Relaxed structures: Fm-3m KCl(110) on P-4m2 InGaSb2(112) [zincblende (110)]

2 cells of KCl(110) on 1 of InGaSb2(112), with [001] along [1-10]; the film is strained by +1.6% and +0.7% in the plane and −0.9% along its normal. The learned potential PET-MAD placed the film on the substrate, for up to three pairs of terminations. DFT then relaxed up to 6 Å on each side of the interface, with the rest of the substrate held and the rest of the film rigid, and the same atoms of each slab alone.

The interface (18 Cl, 10 Ga, 10 In, 18 K and 20 Sb atoms), relaxed in r2SCAN+rVV10:
76
Lattice="6.2857 0 0 0 8.9621 0 0 0 53.76" pbc="T T F"
Sb 1.496 8.559 6.719
Sb 1.278 4.318 6.87
In 2.678 1.993 7.561
Ga 2.702 6.405 7.625
Ga 0.04 4.2 9.243
Sb 4.767 6.367 9.248
In 0.081 8.692 9.194
Sb 4.758 2.045 9.404
Ga 3.143 1.987 11.534
Sb 1.571 4.149 11.457
In 3.143 6.468 11.534
Sb 1.571 8.787 11.611
Sb 4.714 1.944 13.697
In 0 4.263 13.774
Ga 0 8.745 13.774
Sb 4.714 6.583 13.852
Sb 1.571 8.702 15.937
In 3.143 2.059 16.014
Ga 3.143 6.54 16.014
Sb 1.571 4.378 16.092
Sb 4.714 6.498 18.177
Sb 4.714 2.174 18.332
Ga 0 4.336 18.255
In 0 8.817 18.255
Sb 1.571 4.294 20.418
Ga 3.143 2.132 20.495
In 3.143 6.613 20.495
Sb 1.571 8.932 20.572
Sb 4.703 2.068 22.659
Ga 6.284 8.877 22.728
In 0.017 4.367 22.75
Sb 4.743 6.697 22.792
Sb 1.629 8.798 24.862
In 3.191 2.166 25.019
Ga 3.194 6.646 24.952
Sb 1.617 4.496 25.063
In 6.082 8.845 26.947
Ga 6.045 4.474 26.961
Sb 4.458 6.58 27.261
Sb 4.667 2.256 27.377
Cl 0.644 4.512 29.42
Cl 0.722 8.836 29.566
K 3.668 4.439 29.819
K 3.752 8.884 29.801
K 0.585 2.196 31.644
K 0.602 6.651 31.729
Cl 3.732 2.184 31.9
Cl 3.751 6.66 31.926
Cl 0.611 4.409 33.934
Cl 0.598 8.917 33.936
K 3.754 4.415 34.029
K 3.74 8.911 34.022
K 0.607 2.182 36.161
Cl 3.75 2.182 36.161
K 0.607 6.663 36.161
Cl 3.75 6.663 36.161
Cl 0.607 4.422 38.347
K 3.75 4.422 38.347
Cl 0.607 8.903 38.347
K 3.75 8.903 38.347
K 0.607 2.182 40.533
Cl 3.75 2.182 40.533
K 0.607 6.663 40.533
Cl 3.75 6.663 40.533
Cl 0.607 4.422 42.719
K 3.75 4.422 42.719
Cl 0.607 8.903 42.719
K 3.75 8.903 42.719
K 0.612 2.184 44.943
Cl 3.753 2.182 44.934
K 0.612 6.665 44.943
Cl 3.753 6.663 44.934
Cl 0.608 4.427 47.04
K 3.749 4.418 46.987
Cl 0.608 8.908 47.04
K 3.749 8.899 46.987

The strained slab of Fm-3m KCl(110) alone (18 Cl and 18 K atoms), relaxed in r2SCAN+rVV10:
36
Lattice="6.2857 0 0 0 8.9621 0 0 0 30.72" pbc="T T F"
Cl 0.613 4.426 6.669
K 3.754 4.421 6.731
Cl 0.613 8.908 6.669
K 3.754 8.902 6.731
K 0.614 2.185 8.765
Cl 3.755 2.184 8.792
K 0.614 6.666 8.765
Cl 3.755 6.665 8.792
Cl 0.613 4.426 10.991
K 3.757 4.424 11.003
Cl 0.613 8.907 10.991
K 3.757 8.905 11.003
K 0.615 2.185 13.172
Cl 3.758 2.185 13.172
K 0.615 6.666 13.172
Cl 3.758 6.666 13.172
Cl 0.615 4.425 15.358
K 3.758 4.425 15.358
Cl 0.615 8.906 15.358
K 3.758 8.906 15.358
K 0.615 2.185 17.544
Cl 3.758 2.185 17.544
K 0.615 6.666 17.544
Cl 3.758 6.666 17.544
Cl 0.615 4.425 19.731
K 3.758 4.425 19.731
Cl 0.615 8.906 19.731
K 3.758 8.906 19.731
Cl 3.761 2.185 21.945
Cl 3.761 6.666 21.945
K 0.62 2.187 21.954
K 0.62 6.668 21.954
K 3.757 4.421 23.999
K 3.757 8.902 23.999
Cl 0.616 4.43 24.051
Cl 0.616 8.911 24.051
